Relaxed structures: CdBr2 on BiOBr

In the stack, the two sheets are strained by up to about 3% to share a cell.

The stack (Bi22Br46Cd12O22), relaxed in r2SCAN+rVV10:
102
Lattice="12.1413 0 0 -3.8385 13.6828 0 0 0 26.3422" pbc="T T F"
Br 4.24 0.622 6.991
Br 0.581 1.866 6.99
Br 9.06 3.109 6.991
Br 5.401 4.353 6.99
Br 1.742 5.597 6.99
Br -1.919 6.841 6.991
Br 6.561 8.086 6.99
Br 2.902 9.33 6.99
Br -0.758 10.573 6.991
Br 7.722 11.817 6.99
Br 4.063 13.061 6.991
Bi 10.312 0.623 8.591
Bi 6.651 1.866 8.591
Bi 2.99 3.11 8.591
Bi -0.669 4.354 8.592
Bi 7.812 5.598 8.592
Bi 4.15 6.841 8.591
Bi 0.491 8.085 8.591
Bi 8.973 9.329 8.592
Bi 5.312 10.573 8.591
Bi 1.652 11.817 8.591
Bi -2.009 13.061 8.592
O 6.07 0 9.842
O 2.411 1.245 9.842
O 10.891 2.489 9.843
O 7.231 3.731 9.843
O 3.573 4.977 9.843
O -0.088 6.218 9.842
O 8.391 7.463 9.841
O 4.731 8.706 9.843
O 1.071 9.951 9.842
O -2.589 11.195 9.841
O 5.891 12.44 9.843
O 12.14 0.001 9.855
O 8.481 1.244 9.857
O 4.821 2.488 9.858
O 1.161 3.732 9.856
O 9.643 4.975 9.857
O 5.983 6.22 9.858
O 2.321 7.463 9.857
O -1.338 8.706 9.855
O 7.14 9.951 9.855
O 3.482 11.195 9.859
O -0.178 12.439 9.856
Bi 4.241 0.623 11.106
Bi 0.58 1.867 11.109
Bi 9.062 3.11 11.11
Bi 5.4 4.353 11.107
Bi 1.739 5.597 11.11
Bi -1.919 6.84 11.107
Bi 6.561 8.084 11.106
Bi 2.902 9.329 11.107
Bi -0.758 10.573 11.105
Bi 7.722 11.818 11.106
Bi 4.064 13.062 11.107
Br 10.311 0.63 12.71
Br 6.646 1.863 12.715
Br 2.983 3.113 12.709
Br -0.668 4.351 12.711
Br 7.821 5.596 12.706
Br 4.156 6.843 12.716
Br 0.491 8.074 12.701
Br 8.981 9.331 12.678
Br 5.317 10.579 12.709
Br 1.643 11.809 12.702
Br -2.017 13.066 12.683
Br 0.348 2.449 16.18
Br 4.399 2.45 16.194
Br 8.446 2.457 16.185
Br -1.63 5.879 16.186
Br 2.415 5.871 16.182
Br 6.46 5.874 16.198
Br 0.448 9.304 16.2
Br 4.491 9.289 16.193
Br 8.536 9.293 16.221
Br -1.513 12.71 16.218
Br 2.535 12.722 16.199
Br 6.576 12.708 16.191
Cd 0.309 0.17 17.766
Cd 4.359 0.171 17.768
Cd 8.404 0.169 17.762
Cd 2.386 3.591 17.762
Cd 6.434 3.59 17.765
Cd 10.479 3.589 17.76
Cd 0.414 7.011 17.761
Cd 4.462 7.012 17.764
Cd 8.509 7.011 17.768
Cd -1.555 10.432 17.771
Cd 2.49 10.432 17.764
Cd 6.536 10.433 17.768
Br 2.348 1.31 19.335
Br 6.398 1.309 19.335
Br 10.445 1.308 19.333
Br 0.378 4.728 19.332
Br 4.423 4.728 19.334
Br 8.473 4.728 19.333
Br -1.591 8.148 19.336
Br 2.454 8.148 19.334
Br 6.499 8.148 19.337
Br 0.486 11.571 19.338
Br 4.531 11.57 19.336
Br 8.576 11.572 19.338
